Relaxed structures from a DFT study of these cases:
- an O vacancy with added N near the interface of amorphous SiO2 on amorphous InGaZnO4
- an O vacancy near the interface of amorphous SiO2 on amorphous InGaZnO4

They can include metastable forms and reference structures, such as a clean host or a free molecule. Learned potentials proposed many of the starting structures, and made any amorphous part.

A periodic cell (Ga20In20NO149Si35Zn20, charge +2, net moment 1 μB), relaxed in r2SCAN:
245
Lattice="11 0 0 0 11 0 0 0 26.3236" pbc="T T T"
O 6.392 4.448 0.053
O 7.659 9.955 0.132
Si 9.349 10.04 0.071
O 9.832 0.518 0.309
O 6.832 1.827 0.422
O 1.48 7.567 0.546
N 3.086 2.569 0.58
Zn 0.317 5.889 0.601
Ga 6.322 0.101 0.741
Zn 8.919 2.069 0.67
O 4.435 2.716 0.673
O 2.306 10.792 0.753
In 5.37 6.019 1.011
O 9.376 5.992 1.043
O 6.671 7.571 1.105
O 9.972 9.043 1.226
In 8.607 7.597 1.976
Ga 0.818 8.687 2.015
In 2.058 1.194 2.232
O 8.927 3.23 2.192
O 0.876 4.751 2.156
O 6.013 10.722 2.482
O 4.344 5.378 2.643
Zn 4.566 9.393 2.78
Ga 10.56 3.629 2.87
Zn 2.613 4.394 2.946
O 2.668 8.492 2.867
O 5.949 2.823 3.149
O 10.827 7.473 3.149
O 0.728 10.275 3.113
O 0.379 2.006 3.158
O 3.504 10.997 3.398
Zn 7.81 2.47 3.527
O 3.04 2.638 3.599
O 8.077 8.535 3.746
Ga 5.579 4.494 3.805
O 7.007 5.641 3.949
Zn 3.565 7.058 3.88
Zn 7.364 10.291 3.892
In 5.062 1.209 4.09
O 8.538 0.804 4.242
Zn 0.529 5.957 4.171
Ga 2.197 9.915 4.185
O 5.075 8.19 4.305
In 10.633 0.637 4.61
O 10.265 4.456 4.551
O 2.417 5.684 4.57
In 9.864 8.26 4.864
Zn 6.786 7.381 4.959
Ga 2.573 2.191 5.339
O 6.132 10.85 5.307
O 1.723 0.566 5.411
O 7.246 3.098 5.547
O 4.769 4.581 5.457
In 8.317 4.907 5.48
O 2.605 8.995 5.696
O 10.615 9.872 5.791
O 8.618 6.927 5.901
O 4.29 1.897 5.976
O 0.225 6.965 6.024
Zn 5.01 9.296 6.031
O 10.116 1.826 6.312
Ga 3.132 4.981 6.258
In 7.951 1.244 6.406
O 1.845 3.56 6.366
Zn 10.848 3.615 6.409
Ga 1.771 7.683 6.669
Ga 5.596 3.492 6.776
O 6.235 7.925 6.954
O 9.462 4.751 7.31
O 2.951 6.45 7.293
In 1.989 10.538 7.301
Ga 9.985 6.6 7.485
O 8.168 10.479 7.458
O 6.144 1.819 7.645
O 6.646 4.894 7.606
O 4.195 10.131 7.596
Zn 10.038 9.872 7.684
Ga 4.527 0.935 7.754
O 3.999 3.978 7.916
Ga 7.531 8.817 7.927
O 2.75 1.316 8.171
O 1.531 8.665 8.239
O 9.252 8.125 8.255
Zn 10.362 1.675 8.424
Zn 5.708 6.581 8.401
O 0.324 0.023 8.505
O 8.499 2.218 8.457
Ga 2.395 3.079 8.479
Ga 7.95 4.012 8.65
O 0.391 6.151 8.716
O 0.55 3.264 8.778
Ga 6.817 1.458 9.441
In 2.287 6.946 9.419
O 4.335 7.6 9.44
O 6.85 9.061 9.629
O 5.024 0.684 9.7
Ga 10.764 4.707 9.659
In 4.761 9.57 9.817
O 6.622 3.294 9.932
Zn 4.841 4.095 9.909
O 8.934 4.955 9.913
Zn 0.901 9.668 10.061
O 3.136 3.032 10.257
O 6.25 6.067 10.418
O 3.449 5.55 10.586
O 2.828 10.119 10.743
O 7.655 0.679 10.862
O 10.282 10.357 10.867
In 3.107 1.126 11.007
In 8.345 9.623 10.981
O 1.373 7.995 11.081
Ga 7.905 5.843 11.238
O 0.515 4.999 11.317
Ga 4.757 6.702 11.34
O 9.732 2.533 11.406
Zn 2.325 4.25 11.54
O 8.926 7.313 11.671
Ga 10.542 0.92 11.856
In 7.712 2.612 11.875
O 1.242 1.634 11.961
O 4.764 8.499 11.99
O 5.659 2.505 12.329
In 0.129 6.92 12.37
Zn 10.53 3.859 12.601
O 7.585 4.627 12.583
In 2.683 8.932 12.736
O 7.582 9.479 12.906
O 3.561 1.103 13.07
O 4.547 5.71 13.066
O 9.892 0.069 13.425
O 2.176 6.87 13.38
Si 5.074 1.526 13.525
O 2.426 4.168 13.46
Ga 5.749 9.186 13.513
O 5.903 0.13 13.62
O 10.219 5.514 13.649
Zn 8.502 7.874 13.586
O 10.397 8.408 13.695
O 1.35 10.191 13.713
Zn 7.876 0.176 13.908
In 5.934 4.207 13.906
Si 3.093 5.62 13.893
In 1.865 2.039 14.011
O 8.182 2.1 14.031
O 10.82 2.702 14.12
Si 10.826 9.906 14.137
O 6.577 7.692 14.351
O 4.059 9.204 14.46
O 5.074 2.518 14.774
Si 9.441 2.57 14.976
Si 9.732 5.467 15.195
O 8.618 6.663 15.386
O 9.053 4.044 15.528
O 6.344 5.264 15.548
O 3.399 5.639 15.476
Si 6.958 6.711 15.6
O 10.405 10.054 15.711
O 2.034 2.022 15.995
Si 4.032 9.679 16.032
O 9.727 1.581 16.217
O 10.994 5.69 16.157
O 5.386 10.546 16.221
O 7.903 10.795 16.323
O 2.735 10.528 16.438
Si 9.509 0.035 16.626
O 4.379 3.725 17.04
Si 3.559 5.092 17
O 6.605 7.407 17.007
O 4.168 8.434 17.034
Si 2.445 0.984 17.13
Si 6.521 0.172 17.159
O 6.3 1.763 17.329
O 2.062 4.891 17.61
Si 0.568 5.513 17.646
Si 5.208 7.491 17.83
Si 4.956 2.504 17.894
O 3.779 1.396 17.977
O 4.403 6.103 17.952
O 1.266 0.836 18.233
O 9.851 10.796 18.174
O 0.634 7.017 18.254
O 10.569 4.603 18.557
O 6.557 10.499 18.629
Si 10.9 0.682 19.053
O 10.141 2.088 19.31
O 5.693 8.084 19.267
O 5.38 3.069 19.365
O 2.662 8.242 19.519
Si 1.284 7.402 19.665
Si 10.363 3.594 19.804
Si 5.926 9.605 19.81
O 4.435 10.073 20.274
O 1.641 6.03 20.433
O 0.268 8.316 20.533
O 0.192 10.968 20.467
O 3.159 3.806 20.551
Si 4.763 3.826 20.63
O 0.665 3.597 20.746
O 5.171 5.394 20.749
O 9.143 4.045 20.806
Si 3.397 8.948 20.786
Si 1.865 4.586 21.079
O 6.833 9.696 21.141
Si 0.644 9.686 21.325
O 4.143 7.78 21.652
O 2.237 9.673 21.654
Si 5.067 6.489 21.928
O 5.202 3.068 21.992
O 6.596 6.892 22.235
Si 8.918 3.854 22.391
O 6.116 0.714 22.746
O 7.731 2.811 22.698
O 1.952 4.86 22.678
O 10.886 9.704 22.739
Si 6.813 10.25 22.672
Si 6.223 2.296 22.947
O 8.969 7.879 22.925
O 8.493 5.263 23.145
O 8.374 10.457 23.092
O 10.28 3.403 23.157
Si 7.846 6.77 23.207
O 4.441 5.747 23.259
Si 9.492 9.343 23.421
O 6.093 9.237 23.69
Si 3.005 5.252 23.812
O 5.774 2.655 24.491
O 3.216 3.842 24.648
Si 10.625 3.595 24.728
O 2.407 6.442 24.746
O 3.039 0.992 24.83
O 7.405 6.809 24.8
O 9.741 9.297 25.015
O 2.78 9.188 25.107
Si 2.505 2.493 25.202
O 0.898 2.641 25.159
O 10.828 5.129 25.196
O 9.192 3.251 25.488
In 6.183 8.505 25.551
In 8.483 5.224 25.714
Si 2.699 7.686 25.75
Si 3.231 10.621 25.775
Si 5.865 2.937 26.051
O 4.849 10.415 26.152
O 4.253 7.424 26.273

A periodic cell (Ga20In20NO149Si35Zn20, charge +2, net moment 1 μB), relaxed in r2SCAN:
245
Lattice="11 0 0 0 11 0 0 0 26.3236" pbc="T T T"
Si 9.255 9.826 0.018
O 9.79 0.318 0.066
O 7.561 9.789 0.147
O 7.082 1.701 0.448
N 2.694 2.728 0.645
O 1.477 7.499 0.622
Ga 6.289 0.084 0.678
Zn 0.332 5.84 0.711
In 5.293 5.629 0.794
O 6.859 7.077 0.863
O 2.205 10.667 0.872
Zn 9.257 1.729 1.033
O 3.327 3.84 0.978
O 9.894 8.945 1.241
O 9.475 5.946 1.324
Ga 0.822 8.702 2.051
In 2.077 1.255 2.223
O 9.016 3.164 2.164
In 8.558 7.518 2.174
O 0.902 4.792 2.28
O 6.01 10.768 2.449
O 4.508 5.546 2.681
Zn 4.547 9.478 2.801
Ga 10.599 3.66 2.947
Zn 2.761 4.436 2.888
O 2.684 8.541 2.887
O 0.33 1.973 3.112
O 5.961 2.94 3.112
O 10.853 7.513 3.226
O 0.667 10.248 3.191
O 3.497 0.061 3.417
Zn 7.807 2.536 3.533
O 3.053 2.67 3.643
Ga 5.681 4.621 3.829
Zn 3.647 7.102 3.827
O 8.084 8.61 3.832
Zn 7.347 10.366 3.876
O 7.137 5.737 4
In 5.048 1.323 4.068
O 8.559 0.854 4.216
Zn 0.595 5.975 4.178
Ga 2.195 9.959 4.194
O 5.117 8.278 4.317
O 10.282 4.484 4.606
O 2.494 5.735 4.553
In 10.646 0.666 4.652
In 9.923 8.32 4.923
Zn 6.812 7.45 5.038
O 6.133 10.957 5.286
O 1.73 0.624 5.43
Ga 2.593 2.238 5.377
O 7.277 3.145 5.523
O 4.845 4.665 5.473
In 8.352 4.964 5.576
O 2.624 9.065 5.715
O 10.636 9.93 5.876
O 4.325 1.975 5.99
O 8.675 6.997 5.98
Zn 5.024 9.373 6.02
O 0.277 6.998 6.058
Ga 3.18 5.048 6.23
O 10.124 1.876 6.328
In 7.959 1.284 6.4
O 1.887 3.629 6.389
Zn 10.886 3.66 6.454
Ga 1.823 7.731 6.681
Ga 5.618 3.531 6.785
O 6.25 7.971 6.968
O 2.993 6.49 7.304
In 1.997 10.583 7.312
O 9.515 4.801 7.371
Ga 10.029 6.67 7.524
O 8.165 10.521 7.467
O 6.708 4.925 7.603
O 4.225 10.176 7.599
O 6.178 1.86 7.651
Ga 4.556 0.98 7.757
Zn 10.04 9.941 7.757
O 4.051 4.026 7.932
Ga 7.556 8.849 7.943
O 2.777 1.368 8.149
O 9.279 8.184 8.322
O 1.572 8.706 8.26
Zn 10.386 1.721 8.444
Zn 5.733 6.61 8.409
O 0.357 0.079 8.544
O 8.524 2.247 8.47
Ga 2.435 3.131 8.474
Ga 7.976 4.036 8.685
O 0.584 3.308 8.775
O 0.417 6.207 8.759
Ga 6.849 1.473 9.446
In 2.32 6.976 9.428
O 4.363 7.626 9.451
O 6.86 9.079 9.639
O 5.046 0.716 9.699
Ga 10.787 4.742 9.662
In 4.779 9.601 9.813
O 6.647 3.31 9.947
Zn 4.869 4.119 9.919
O 8.96 4.965 9.953
Zn 0.933 9.685 10.073
O 3.163 3.052 10.258
O 6.269 6.077 10.418
O 3.467 5.572 10.589
O 2.856 10.142 10.749
O 7.679 0.683 10.867
O 10.301 10.349 10.87
In 3.129 1.149 11.015
In 8.365 9.613 10.988
O 1.405 8.014 11.103
O 0.544 5.006 11.322
Ga 7.918 5.855 11.259
Ga 4.779 6.72 11.341
O 9.749 2.531 11.405
Zn 2.352 4.263 11.542
O 8.933 7.333 11.675
Ga 10.558 0.918 11.849
In 7.73 2.621 11.883
O 1.257 1.638 11.966
O 4.781 8.509 12
O 5.677 2.494 12.337
In 0.152 6.922 12.37
Zn 10.567 3.846 12.593
O 7.582 4.633 12.591
In 2.699 8.938 12.743
O 7.594 9.485 12.914
O 3.574 1.103 13.082
O 4.566 5.708 13.055
O 9.905 0.073 13.421
O 2.192 6.863 13.393
Si 5.088 1.525 13.537
O 2.445 4.158 13.462
Ga 5.763 9.185 13.524
O 5.911 0.126 13.649
O 10.197 5.51 13.611
Zn 8.52 7.883 13.593
O 10.418 8.408 13.69
O 1.363 10.2 13.723
Zn 7.886 0.186 13.9
In 5.942 4.209 13.914
Si 3.115 5.612 13.886
In 1.875 2.021 14.024
O 8.196 2.108 14.033
O 10.838 2.703 14.129
Si 10.836 9.909 14.134
O 6.596 7.691 14.359
O 4.067 9.192 14.462
O 5.088 2.52 14.783
Si 9.457 2.57 14.981
Si 9.751 5.467 15.168
O 8.643 6.664 15.389
O 9.083 4.048 15.536
O 3.459 5.61 15.46
O 6.372 5.26 15.557
Si 6.983 6.708 15.606
O 10.39 10.046 15.702
O 1.997 1.956 16.015
Si 4.027 9.639 16.041
O 0.054 5.704 16.074
O 9.716 1.567 16.218
O 5.366 10.52 16.251
O 7.882 10.781 16.329
O 2.719 10.467 16.454
Si 9.488 0.018 16.618
O 4.384 3.671 17.048
Si 3.601 5.057 16.98
O 6.629 7.404 17.015
O 4.169 8.375 17.016
Si 2.417 0.919 17.148
Si 6.508 0.132 17.188
O 6.28 1.719 17.388
O 2.096 4.888 17.567
Si 0.604 5.502 17.569
Si 5.22 7.452 17.82
Si 4.925 2.454 17.928
O 4.448 6.05 17.94
O 3.746 1.349 17.992
O 0.61 6.99 18.22
O 9.818 10.753 18.163
O 1.254 0.744 18.265
O 10.615 4.53 18.413
O 6.547 10.438 18.651
Si 10.866 0.62 19.055
O 10.137 2.048 19.271
O 5.654 8.029 19.273
O 5.3 3.017 19.413
O 2.606 8.268 19.479
Si 1.268 7.367 19.63
Si 10.383 3.573 19.684
Si 5.901 9.54 19.823
O 1.693 5.978 20.335
O 4.416 10.032 20.292
O 0.243 8.232 20.542
O 0.082 10.897 20.479
O 9.171 4.126 20.625
O 0.632 3.582 20.695
O 3.108 3.701 20.721
Si 4.71 3.772 20.692
O 5.054 5.356 20.749
Si 3.325 8.946 20.771
Si 1.813 4.57 21.086
O 6.808 9.569 21.154
Si 0.57 9.622 21.329
O 3.986 7.738 21.645
O 2.166 9.68 21.633
Si 4.921 6.459 21.917
O 5.243 3.065 22.048
O 7.827 2.594 22.24
Si 8.854 3.828 22.168
O 6.432 6.938 22.176
O 6.079 0.629 22.609
O 1.781 4.955 22.666
O 10.809 9.604 22.749
Si 6.731 10.148 22.674
Si 6.363 2.189 22.773
O 8.918 7.75 22.751
O 8.242 5.152 22.885
Si 7.745 6.683 23.026
O 10.125 3.442 23.124
O 8.286 10.309 23.153
O 4.306 5.709 23.259
Si 9.408 9.174 23.382
O 5.933 9.237 23.728
Si 2.874 5.184 23.812
O 6.338 2.547 24.372
O 3.032 3.711 24.527
O 7.349 6.803 24.615
Si 10.326 3.52 24.715
O 2.312 6.325 24.844
O 2.812 0.951 24.988
O 9.598 8.991 24.991
O 0.644 2.643 25.145
O 2.746 9.107 25.194
Si 2.281 2.477 25.259
O 8.863 2.989 25.407
O 10.422 5.014 25.352
In 6.121 8.37 25.535
Si 7.212 2.867 25.659
Si 2.681 7.592 25.806
Si 3.121 10.567 25.875
In 8.425 5.68 25.955
O 4.755 10.41 26.209
O 6.771 4.337 26.258
O 4.264 7.284 26.263

A periodic cell (Ga20In20NO149Si35Zn20, charge +1), relaxed in r2SCAN:
245
Lattice="11 0 0 0 11 0 0 0 26.3236" pbc="T T T"
O 4.319 7.419 0.016
Si 9.412 10.038 0.044
O 4.564 2.702 0.216
O 6.526 4.478 0.159
O 7.733 9.948 0.152
O 9.93 0.505 0.279
O 6.995 1.8 0.42
N 1.981 2.799 0.489
O 1.542 7.605 0.552
Ga 6.393 0.108 0.744
Zn 9.048 2.058 0.708
Zn 0.32 6.03 0.769
O 2.396 10.621 0.797
In 5.436 6.022 1.116
O 6.748 7.557 1.08
O 9.388 6.02 1.215
O 10.046 9.048 1.19
In 8.639 7.7 2.002
Ga 0.848 8.748 2.004
In 1.813 1.137 2.084
Zn 2.541 4.062 2.135
O 8.894 3.248 2.203
O 0.805 4.902 2.348
O 5.967 10.765 2.465
O 4.134 5.337 2.551
Zn 4.463 9.46 2.705
Ga 10.482 3.701 2.939
O 2.597 8.538 2.876
O 5.851 2.853 3.075
O 0.686 10.378 3.055
O 0.309 2.089 3.243
O 10.83 7.569 3.177
O 3.416 0.029 3.347
O 2.982 2.647 3.413
Zn 7.707 2.518 3.485
O 8.05 8.626 3.734
Ga 5.38 4.486 3.758
Zn 3.512 7.046 3.768
O 6.817 5.647 3.856
Zn 7.269 10.339 3.911
In 4.947 1.241 4.008
Zn 0.557 5.983 4.117
O 8.446 0.86 4.23
O 5.016 8.223 4.202
Ga 2.131 9.992 4.184
In 10.544 0.681 4.619
O 10.155 4.555 4.582
O 2.309 6.149 4.915
Zn 6.692 7.426 4.861
In 9.803 8.26 4.894
Ga 2.458 2.276 5.158
O 6.004 10.903 5.282
O 1.652 0.625 5.377
O 4.631 4.615 5.421
In 8.185 4.973 5.43
O 7.134 3.149 5.509
O 2.559 9.059 5.689
O 8.434 6.982 5.831
O 10.598 9.9 5.752
O 4.165 1.957 5.892
Zn 4.893 9.317 5.962
O 0.088 7.007 6.097
O 10.012 1.877 6.305
O 1.743 3.608 6.258
Ga 3.038 5.022 6.29
In 7.844 1.285 6.373
Zn 10.741 3.678 6.382
Ga 1.788 7.593 6.526
Ga 5.488 3.512 6.71
O 6.099 7.963 6.923
O 9.323 4.806 7.294
In 1.885 10.524 7.251
O 8.114 10.464 7.32
O 2.92 6.445 7.423
Ga 9.936 6.612 7.547
O 6.032 1.846 7.595
O 6.512 4.92 7.578
Zn 9.97 9.853 7.63
O 4.134 10.158 7.572
Ga 4.411 0.971 7.653
O 3.893 3.948 7.878
Ga 7.43 8.839 7.851
O 2.648 1.301 8.146
O 9.139 8.135 8.237
O 1.452 8.642 8.161
Zn 5.587 6.613 8.344
Zn 10.253 1.675 8.366
O 8.383 2.244 8.422
Ga 2.291 3.059 8.437
O 0.224 0.024 8.476
Ga 7.855 4.057 8.599
O 0.451 3.268 8.72
O 0.297 6.143 8.776
Ga 6.692 1.516 9.408
In 2.213 6.984 9.397
O 4.282 7.637 9.463
O 6.785 9.153 9.562
O 4.927 0.737 9.668
Ga 10.693 4.673 9.684
In 4.689 9.62 9.736
Zn 4.733 4.117 9.837
O 6.521 3.345 9.898
O 8.863 4.914 9.912
Zn 0.842 9.671 10.002
O 3.031 3.046 10.218
O 6.24 6.144 10.39
O 3.416 5.566 10.559
O 2.766 10.132 10.709
O 7.588 0.736 10.801
In 8.28 9.697 10.9
O 10.238 10.369 10.862
In 3.061 1.139 10.971
O 1.317 8.015 11.07
Ga 7.867 5.858 11.217
O 0.465 4.986 11.328
Ga 4.728 6.74 11.289
O 9.714 2.542 11.408
Zn 2.29 4.277 11.521
O 8.931 7.287 11.668
In 7.687 2.643 11.824
Ga 10.521 0.925 11.852
O 1.214 1.637 11.966
O 4.726 8.526 11.979
O 5.647 2.511 12.308
In 0.092 6.922 12.361
Zn 10.5 3.866 12.628
O 7.57 4.637 12.567
In 2.66 8.943 12.696
O 7.553 9.504 12.832
O 3.545 1.108 13.035
O 4.536 5.73 13.029
O 9.877 0.075 13.427
O 2.422 4.176 13.442
O 2.16 6.878 13.354
Si 5.055 1.533 13.496
Zn 8.486 7.911 13.536
Ga 5.727 9.198 13.478
O 5.885 0.138 13.617
O 10.263 5.517 13.704
O 10.377 8.417 13.7
O 1.341 10.193 13.697
Zn 7.861 0.187 13.867
In 5.908 4.218 13.87
Si 3.088 5.636 13.858
In 1.859 2.049 13.998
O 8.167 2.107 14.01
O 10.806 2.701 14.133
Si 10.82 9.914 14.129
O 6.601 7.729 14.325
O 4.05 9.199 14.45
O 5.043 2.528 14.742
Si 9.415 2.574 14.97
Si 9.727 5.467 15.232
O 3.413 5.655 15.44
O 8.621 6.672 15.39
O 9.02 4.047 15.521
O 6.333 5.292 15.5
Si 6.964 6.729 15.568
O 10.433 10.079 15.71
O 2.011 2.008 15.985
Si 4.036 9.67 16.018
O 9.699 1.598 16.224
O 5.394 10.527 16.215
O 10.94 5.65 16.264
O 7.914 10.78 16.294
O 2.748 10.53 16.425
Si 9.513 0.044 16.614
Si 3.596 5.08 16.95
O 4.443 3.731 16.977
O 6.6 7.42 16.974
O 4.16 8.435 17.033
Si 6.538 0.158 17.135
Si 2.447 0.98 17.119
O 6.31 1.748 17.296
O 2.108 4.799 17.542
Si 0.62 5.411 17.698
Si 5.213 7.491 17.812
Si 4.977 2.51 17.856
O 4.412 6.099 17.918
O 3.779 1.425 17.954
O 1.282 0.797 18.233
O 9.841 10.792 18.162
O 0.737 6.894 18.351
O 10.708 4.449 18.65
O 6.601 10.5 18.611
Si 10.943 0.56 19.08
O 5.734 8.082 19.239
O 5.405 3.095 19.311
O 10.242 1.959 19.504
O 2.791 8.162 19.56
Si 1.49 7.212 19.73
Si 5.984 9.598 19.792
Si 10.594 3.465 19.93
O 2.006 5.797 20.31
O 4.498 10.066 20.268
O 0.252 10.666 20.381
O 0.983 3.403 20.737
Si 5.016 3.812 20.682
O 5.223 5.425 20.688
O 0.488 8.02 20.717
Si 3.514 8.909 20.814
O 3.456 3.599 21.01
O 9.528 4.016 21.041
O 6.894 9.682 21.118
Si 2.105 4.446 21.174
Si 0.763 9.495 21.357
O 4.304 7.783 21.693
O 2.349 9.615 21.681
O 5.886 3.184 21.879
Si 5.169 6.445 21.941
O 6.717 6.761 22.267
Si 9.29 3.779 22.62
O 1.962 4.969 22.7
Si 6.927 10.23 22.655
O 6.32 0.737 22.771
O 8.239 2.576 22.832
O 0.003 9.591 22.761
O 9.081 7.777 22.923
Si 6.656 2.296 22.959
O 8.506 10.37 23.014
O 4.501 5.677 23.236
Si 7.971 6.661 23.243
O 8.638 5.161 23.26
Si 9.587 9.249 23.406
O 10.642 3.432 23.48
O 6.196 9.236 23.68
Si 3.06 5.221 23.834
O 6.169 2.802 24.438
O 3.205 3.778 24.594
O 2.522 6.409 24.797
O 7.487 6.803 24.812
O 3.22 1.006 25.021
O 9.782 9.258 25.004
Si 10.754 3.715 25.089
O 2.895 9.154 25.078
O 10.905 5.282 25.38
In 6.234 8.491 25.547
Si 3.217 2.531 25.62
O 9.222 3.366 25.608
Si 2.779 7.672 25.776
Si 3.332 10.558 25.821
In 8.493 5.294 25.879
O 0.705 2.735 26.046
Si 6.093 2.959 26.03
O 4.954 10.321 26.181

A periodic cell (Ga20In20NO149Si35Zn20, charge +1), relaxed in r2SCAN:
245
Lattice="11 0 0 0 11 0 0 0 26.3236" pbc="T T T"
O 6.615 4.506 0.037
Si 9.357 10.05 0.107
O 4.75 10.45 0.05
O 7.663 9.996 0.194
O 6.921 1.823 0.29
Zn 0.381 5.879 0.266
O 9.892 0.506 0.395
Zn 8.932 2.086 0.509
O 4.56 2.961 0.523
O 1.527 7.5 0.511
Ga 6.308 0.185 0.766
In 5.437 5.973 0.917
O 2.115 10.527 0.942
N 1.878 3.023 1.001
O 9.546 5.942 1.007
O 6.758 7.52 1.096
O 10.022 9.007 1.198
O 0.734 3.976 1.267
Zn 3.504 3.628 1.988
In 8.716 7.519 1.976
Ga 0.895 8.692 1.969
In 1.854 1.11 2.249
O 8.938 3.111 2.157
O 6.066 10.786 2.52
O 4.429 5.317 2.581
Ga 10.592 3.502 2.757
Zn 4.621 9.387 2.764
O 2.669 8.429 2.857
O 10.899 7.411 3.122
O 5.977 2.814 3.179
O 0.681 10.199 3.228
O 0.418 2.022 3.434
O 3.502 10.909 3.362
Zn 7.825 2.379 3.495
O 3.173 2.485 3.542
Zn 3.637 6.952 3.728
O 8.157 8.538 3.711
Ga 5.663 4.506 3.816
O 7.095 5.646 3.9
Zn 7.373 10.265 3.923
In 5.021 1.177 4.067
O 5.128 8.136 4.229
Ga 2.238 9.84 4.18
O 8.556 0.771 4.327
Zn 0.651 5.973 4.251
O 10.378 4.499 4.361
In 10.653 0.588 4.74
O 2.462 5.885 4.741
In 9.948 8.266 4.821
Zn 6.846 7.386 4.923
Ga 2.586 2.203 5.266
O 6.097 10.814 5.306
O 1.777 0.555 5.446
In 8.451 4.904 5.365
O 4.832 4.612 5.454
O 7.31 3.139 5.56
O 2.703 8.992 5.719
O 8.674 6.927 5.856
O 10.658 9.824 5.876
O 4.303 1.915 5.983
Zn 4.982 9.259 5.993
O 0.264 6.989 6.05
Ga 3.186 4.999 6.245
O 1.894 3.564 6.332
In 7.974 1.268 6.43
O 10.143 1.849 6.371
Zn 10.922 3.613 6.426
Ga 1.876 7.632 6.637
Ga 5.646 3.508 6.761
O 6.25 7.924 6.926
O 9.513 4.755 7.243
In 2.023 10.525 7.308
O 3.01 6.415 7.382
Ga 10.008 6.614 7.468
O 8.199 10.495 7.479
O 6.179 1.828 7.642
O 6.649 4.907 7.649
O 4.243 10.135 7.613
Ga 4.55 0.95 7.712
Zn 10.061 9.839 7.745
O 4.042 3.957 7.913
Ga 7.53 8.832 7.901
O 2.782 1.297 8.225
O 1.576 8.648 8.218
O 9.233 8.105 8.266
Zn 10.391 1.671 8.443
Zn 5.711 6.592 8.385
O 0.354 0.016 8.529
O 8.526 2.228 8.484
Ga 2.437 3.073 8.463
Ga 7.966 4.019 8.64
O 0.395 6.17 8.727
O 0.587 3.275 8.756
Ga 6.837 1.464 9.449
In 2.31 6.954 9.421
O 4.37 7.617 9.467
O 6.863 9.076 9.613
O 5.054 0.705 9.704
Ga 10.799 4.712 9.652
In 4.779 9.595 9.79
O 6.648 3.3 9.944
Zn 4.869 4.116 9.879
O 8.965 4.955 9.894
Zn 0.942 9.674 10.057
O 3.16 3.054 10.258
O 6.281 6.082 10.423
O 3.482 5.568 10.593
O 2.858 10.126 10.756
O 7.687 0.687 10.873
O 10.308 10.34 10.874
In 3.147 1.139 10.98
In 8.364 9.618 10.954
O 1.402 8.006 11.088
Ga 7.937 5.851 11.222
O 0.549 5 11.313
Ga 4.789 6.727 11.334
O 9.771 2.532 11.402
Zn 2.368 4.269 11.545
O 8.955 7.321 11.662
Ga 10.573 0.913 11.844
In 7.748 2.64 11.857
O 1.275 1.619 11.956
O 4.785 8.51 12.019
O 5.708 2.516 12.347
In 0.156 6.926 12.361
Zn 10.574 3.854 12.596
O 7.622 4.645 12.58
In 2.712 8.946 12.746
O 7.597 9.484 12.882
O 3.601 1.116 13.057
O 4.582 5.724 13.071
O 9.923 0.076 13.422
O 2.204 6.88 13.388
Si 5.107 1.541 13.535
O 2.459 4.182 13.468
Ga 5.771 9.199 13.529
O 5.933 0.141 13.646
O 10.235 5.515 13.626
Zn 8.522 7.886 13.573
O 10.418 8.409 13.69
O 1.372 10.188 13.742
Zn 7.909 0.204 13.825
In 5.967 4.223 13.905
Si 3.129 5.635 13.898
In 1.902 2.038 13.997
O 8.219 2.118 14.025
O 10.86 2.703 14.122
Si 10.841 9.906 14.144
O 6.619 7.725 14.381
O 4.087 9.217 14.492
O 5.098 2.537 14.781
Si 9.48 2.571 14.976
Si 9.772 5.477 15.177
O 8.657 6.667 15.387
O 9.111 4.051 15.535
O 3.45 5.664 15.48
O 6.381 5.282 15.551
Si 7 6.727 15.618
O 10.381 10.041 15.708
O 2.076 2.018 15.979
O 0.059 5.734 16.101
Si 4.061 9.693 16.064
O 9.746 1.569 16.21
O 5.39 10.592 16.255
O 7.902 10.802 16.41
O 2.748 10.521 16.474
Si 9.511 0.029 16.644
Si 3.604 5.128 17.009
O 6.661 7.416 17.034
Si 2.465 0.994 17.134
O 4.386 3.74 17.054
O 4.224 8.455 17.074
Si 6.518 0.197 17.218
O 6.31 1.792 17.386
O 2.101 4.983 17.613
Si 0.591 5.555 17.606
Si 4.956 2.529 17.93
Si 5.267 7.506 17.863
O 3.788 1.411 17.992
O 4.471 6.113 17.966
O 1.277 0.88 18.225
O 9.896 10.785 18.182
O 0.568 7.038 18.261
O 10.6 4.587 18.447
O 6.499 10.527 18.693
Si 10.912 0.722 19.044
O 10.111 2.11 19.243
O 5.73 8.087 19.311
O 5.338 3.099 19.407
O 2.588 8.192 19.554
Si 10.345 3.623 19.717
Si 1.159 7.438 19.695
Si 5.885 9.615 19.872
O 4.367 10.011 20.305
O 3.097 4.031 20.41
O 0.218 0.073 20.483
O 0.159 8.438 20.48
Si 4.677 3.866 20.649
O 9.081 4.14 20.61
O 1.383 6.1 20.564
O 0.625 3.603 20.694
Si 3.323 8.895 20.823
O 5.24 5.377 20.857
Si 1.775 4.635 21.086
O 6.758 9.758 21.219
Si 0.592 9.758 21.327
O 4.022 7.707 21.695
O 2.175 9.65 21.677
O 4.913 3.022 22.011
Si 5.005 6.469 22.024
Si 8.761 3.954 22.18
O 6.468 7.043 22.344
O 7.511 2.971 22.393
O 1.95 4.769 22.691
O 10.822 9.801 22.731
Si 6.749 10.351 22.741
O 6.047 0.805 22.787
Si 6.092 2.402 22.915
O 10.081 3.407 22.944
O 8.418 5.369 22.93
O 8.902 7.996 22.864
O 8.319 10.564 23.13
Si 7.815 6.856 23.169
O 4.388 5.675 23.33
Si 9.432 9.435 23.419
O 6.04 9.376 23.804
Si 2.918 5.243 23.879
O 5.837 2.853 24.451
Si 10.495 3.607 24.493
O 2.341 6.586 24.617
O 7.479 6.87 24.783
O 0.736 2.646 24.863
O 2.959 4.004 24.944
O 10.695 5.175 24.912
O 9.69 9.344 25.009
O 2.784 9.275 25.169
O 9.115 3.269 25.335
O 2.872 1.192 25.419
Si 2.188 2.696 25.591
In 6.247 8.531 25.603
In 8.524 5.263 25.687
Si 2.732 7.728 25.702
Si 3.132 10.661 26.009
Si 5.926 3.018 26.051
O 4.288 7.401 26.201
